Relaxed surfaces of Hg2TaInO6 (R-3)

Miller indices refer to the conventional cell with roughly a = 5.6 Å, c = 14.1 Å. A slab's termination, or an adsorbate's site, needn't be the most stable one. Unless it was free, the lattice is the bulk crystal's, which may come from another functional.

A (10-14) slab (8 Hg, 4 In, 24 O and 4 Ta atoms), relaxed in r2SCAN+rVV10:
40
Lattice="5.5777 0 0 0 7.9767 0 0 0 25.8116" pbc="T T F"
O 0.847 0.184 7.578
O 4.552 4.486 7.675
Hg 5.51 6.295 7.756
Hg 5.533 2.044 8.398
O 3.257 2.179 8.354
O 2.369 5.925 8.49
In 2.601 0.102 8.743
Ta 2.983 4.15 8.801
O 1.192 3.552 9.496
O 4.422 7.781 9.783
O 3.804 4.347 10.433
O 1.586 0.51 10.532
O 0.513 6.057 11.344
In 0.108 3.944 11.365
Ta 5.453 7.933 11.358
O 5.041 1.916 11.568
Hg 2.783 1.975 11.644
Hg 2.702 5.946 11.749
O 1.846 3.734 12.598
O 3.918 7.514 12.582
O 0.943 0.167 13.213
O 4.449 4.363 13.229
Hg 0.087 5.931 14.063
Hg 0.006 1.925 14.167
O 3.326 1.984 14.244
In 2.681 7.933 14.447
Ta 2.914 3.944 14.454
O 2.276 5.82 14.468
O 1.203 3.391 15.28
O 4.563 7.53 15.378
O 3.945 4.096 16.029
O 1.597 0.348 16.316
Ta 5.383 7.727 17.01
In 0.188 3.798 17.069
O 0.42 5.952 17.321
Hg 2.833 1.857 17.414
O 5.109 1.721 17.458
Hg 2.856 5.582 18.056
O 3.815 7.391 18.136
O 1.942 3.716 18.234

A (01-12) slab (6 Hg, 3 In, 18 O and 3 Ta atoms), relaxed in r2SCAN+rVV10:
30
Lattice="5.5777 0 0 0 5.7024 0 0 0 26.917" pbc="T T F"
O 3.514 3.21 7.564
Hg 5.393 2.602 7.805
O 1.352 1.659 8.765
O 1.465 4.43 9.018
Ta 2.739 3.101 9.333
In 0.041 0.118 9.615
O 3.981 1.432 9.817
O 4.249 4.218 10.017
O 2.177 2.915 11.328
Hg 2.891 0.312 11.407
Hg 0.005 3.104 11.486
O 0.687 0.152 11.596
O 4.514 1.879 13.026
O 4.005 4.826 12.98
Ta 0 0.247 13.458
In 2.789 3.098 13.458
O 1.573 1.37 13.937
O 1.064 4.317 13.891
O 4.891 0.341 15.321
Hg 5.573 3.092 15.431
Hg 2.687 0.181 15.51
O 3.401 3.28 15.589
O 1.329 1.977 16.9
O 1.597 4.763 17.1
In 5.537 0.375 17.302
Ta 2.839 3.094 17.584
O 4.113 1.765 17.899
O 4.226 4.536 18.152
Hg 0.185 3.594 19.112
O 2.064 2.985 19.353

A (10-14) slab (12 Hg, 6 In, 36 O and 6 Ta atoms), relaxed in r2SCAN+rVV10 with the first 22 atoms held:
60
Lattice="5.5777 0 0 0 7.9767 0 0 0 31.5112" pbc="T T F"
O 1.754 3.555 12.662
O 1.035 0.345 13.15
O 4.4 4.362 13.251
Ta 2.789 3.9 14.331
O 2.212 5.808 14.309
Hg 0 5.925 14.29
In 2.789 7.889 14.331
Hg 0 1.876 14.372
O 3.366 1.992 14.353
O 1.177 3.439 15.41
O 4.543 7.455 15.512
O 3.823 4.246 15.999
O 1.611 0.285 16.101
Hg 2.789 1.848 17.139
O 5.001 1.732 17.158
In 0 3.812 17.181
Hg 2.789 5.776 17.222
O 0.577 5.892 17.203
Ta 0 7.8 17.181
O 3.966 7.339 18.26
O 1.754 3.379 18.362
O 1.035 0.169 18.849
O 0.884 0.188 7.587
O 4.604 4.478 7.748
Hg 5.548 6.298 7.795
O 3.295 2.176 8.386
Hg 0.016 2.034 8.467
O 2.387 5.898 8.454
In 2.669 0.076 8.712
Ta 3.006 4.137 8.826
O 1.228 3.551 9.577
O 4.452 7.731 9.819
O 1.615 0.472 10.477
O 3.793 4.385 10.475
In 0.073 3.959 11.433
O 0.562 6.047 11.415
Ta 5.523 7.956 11.395
O 5.012 1.916 11.483
Hg 2.816 1.95 11.568
Hg 2.708 6.016 11.685
O 4.01 7.48 12.604
O 4.357 4.221 18.907
Hg 0.081 5.685 19.826
Hg 5.55 1.774 19.943
O 3.355 1.808 20.029
Ta 2.844 3.745 20.117
O 2.227 5.654 20.096
In 2.716 7.742 20.078
O 1.174 3.252 21.034
O 4.573 7.316 21.036
O 3.914 3.97 21.693
O 1.561 0.173 21.934
Ta 5.361 7.563 22.685
In 0.12 3.648 22.799
Hg 2.773 1.69 23.045
O 5.072 1.548 23.125
O 0.402 5.803 23.057
Hg 2.819 5.403 23.716
O 3.762 7.223 23.763
O 1.905 3.535 23.925
